Relaxed structures: RbLiWO4

One point defect at a time was put into RbLiWO4: Li vacancy; O vacancy. The perfect cell has 28 atoms. Its lattice was held, and the atoms relaxed.

RbLiWO4 (I-4), relaxed in r2SCAN:
{"group": "I-4", "cell": {"a": 5.775, "c": 7.827}, "sites": [["Li", "2d", 0, 0.5, 0.75], ["O", "8g", 0.1053, 0.2288, 0.6308], ["Rb", "2a", 0, 0, 0], ["W", "2b", 0, 0, 0.5]]}

RbLiWO4 (I-4), relaxed in r2SCAN+rVV10:
{"group": "I-4", "cell": {"a": 5.737, "c": 7.672}, "sites": [["Li", "2d", 0, 0.5, 0.75], ["O", "8g", 0.1124, 0.2271, 0.6335], ["Rb", "2a", 0, 0, 0], ["W", "2b", 0, 0, 0.5]]}

A neutral Li vacancy in RbLiWO4 (I-4), 28-atom cell, spin-polarized, relaxed in r2SCAN:
{"group": "I-4", "cell": {"a": 8.168, "c": 15.655}, "sites": [["Li", "2a", 0, 0, 0], ["Li", "2b", 0, 0, 0.5], ["Li", "2c", 0, 0.5, 0.25], ["O", "8g", 0.047, 0.2057, 0.4412], ["O", "8g", 0.0654, 0.6842, 0.1842], ["O", "8g", 0.0984, 0.7145, 0.6835], ["O", "8g", 0.1098, 0.1856, 0.9529], ["Rb", "8g", 0.2141, 0.7342, 0.8638], ["W", "8g", 0.2244, 0.2636, 0.3824]]}

A neutral Li vacancy in RbLiWO4 (I-4), 28-atom cell, spin-polarized, relaxed in PBEsol:
{"group": "I-4", "cell": {"a": 8.151, "c": 15.651}, "sites": [["Li", "2a", 0, 0, 0], ["Li", "2b", 0, 0, 0.5], ["Li", "2c", 0, 0.5, 0.25], ["O", "8g", 0.0592, 0.6845, 0.1828], ["O", "8g", 0.0597, 0.2039, 0.4431], ["O", "8g", 0.0933, 0.1907, 0.9451], ["O", "8g", 0.1006, 0.7203, 0.6902], ["Rb", "8g", 0.2228, 0.729, 0.866], ["W", "8g", 0.232, 0.2647, 0.3797]]}

A neutral Li vacancy in RbLiWO4 (I-4), 28-atom cell, spin-polarized, relaxed in r2SCAN+rVV10:
{"group": "I-4", "cell": {"a": 8.113, "c": 15.344}, "sites": [["Li", "2a", 0, 0, 0], ["Li", "2b", 0, 0, 0.5], ["Li", "2c", 0, 0.5, 0.25], ["O", "8g", 0.0494, 0.2096, 0.4439], ["O", "8g", 0.0597, 0.6876, 0.1838], ["O", "8g", 0.0987, 0.7196, 0.6872], ["O", "8g", 0.1023, 0.1916, 0.9523], ["Rb", "8g", 0.217, 0.731, 0.8664], ["W", "8g", 0.2268, 0.2648, 0.382]]}

A neutral O vacancy in RbLiWO4 (I-4), 28-atom cell, relaxed in r2SCAN:
27
Lattice="5.7753 -5.7753 0 -5.7753 -5.7753 0 0 5.7753 -7.8275" pbc="T T T"
O -3.51 -1.489 -6.892
O 3.077 -1.471 -6.882
O -2.193 1.456 -6.869
O -2.313 -4.123 -6.78
Li -2.974 0.033 -5.85
Li 2.957 0.089 -5.809
O 1.157 0.319 -5.199
O 1.22 -4.997 -5.021
O -1.555 -0.573 -4.7
O -1.669 -5.751 -4.296
Rb -3.056 -2.987 -4.025
W 0.064 -5.773 -3.919
Rb 3.045 -2.815 -3.95
W -0.026 -0.091 -3.937
O 0.604 -1.435 -2.955
O -0.285 1.343 -2.911
O 0.654 -7.014 -2.794
Li 0.065 -3.071 -2.134
Li 0.021 -8.606 -1.9
O -1.663 -2.775 -1.434
O -1.68 -8.126 -1.154
O 1.448 -3.546 -0.953
O 1.363 -9.018 -0.594
Rb 0.088 -5.959 -0.004
Rb 5.716 -5.744 -0.007
W -2.748 -2.956 -0.035
W 2.815 -2.873 -0.036

A neutral O vacancy in RbLiWO4 (I-4), 28-atom cell, relaxed in PBEsol:
27
Lattice="5.7633 -5.7633 0 -5.7633 -5.7633 0 0 5.7633 -7.8253" pbc="T T T"
Rb -0.056 -5.696 -7.799
O -3.528 -1.469 -6.897
O 3.121 -1.457 -6.9
O -2.184 1.444 -6.877
O -2.304 -4.096 -6.768
Li -2.966 0.036 -5.843
Li 2.957 0.09 -5.817
O 1.157 0.305 -5.207
O 1.234 -4.961 -4.99
O -1.557 -0.585 -4.696
O -1.651 -5.739 -4.301
Rb -3.037 -2.971 -4.04
W 0.075 -5.75 -3.901
Rb 3.042 -2.792 -3.933
W -0.022 -0.107 -3.936
O 0.611 -1.461 -2.967
O -0.275 1.324 -2.898
O 0.661 -7.012 -2.799
Li 0.056 -3.098 -2.149
Li 0.015 -8.595 -1.893
O -1.687 -2.804 -1.472
O -1.693 -8.101 -1.167
O 1.428 -3.555 -0.941
O 1.337 -8.98 -0.56
Rb 0.07 -5.928 -0.007
W -2.742 -2.951 -0.043
W 2.794 -2.86 -0.036

A neutral O vacancy in RbLiWO4 (I-4), 28-atom cell, relaxed in r2SCAN+rVV10:
27
Lattice="5.7368 -5.7368 0 -5.7368 -5.7368 0 0 5.7368 -7.6718" pbc="T T T"
Rb 0.134 -0.154 -7.665
O -3.567 -1.527 -6.719
O 2.881 -1.485 -6.708
O -2.13 1.448 -6.688
O -2.243 -4.106 -6.642
Li -2.969 0.009 -5.744
Li 2.908 0.101 -5.675
O 1.136 0.459 -5.064
O 1.188 -4.929 -4.958
O -1.512 -0.661 -4.685
O -1.678 -5.742 -4.18
Rb -3.018 -2.983 -3.914
Rb 2.996 -2.786 -3.861
W -0.06 -0.064 -3.858
W 0.063 -5.735 -3.845
O 0.637 -1.365 -2.864
O -0.473 1.326 -2.824
O 0.701 -6.966 -2.736
Li 0.105 -3.036 -2.112
Li 0.014 -8.553 -1.874
O -1.576 -2.673 -1.351
O -1.616 -7.962 -1.085
O 1.541 -3.559 -1.033
O 1.415 -9.105 -0.705
Rb 5.642 -5.774 -0.046
W -2.731 -2.96 -0.028
W 2.83 -2.849 -0.035
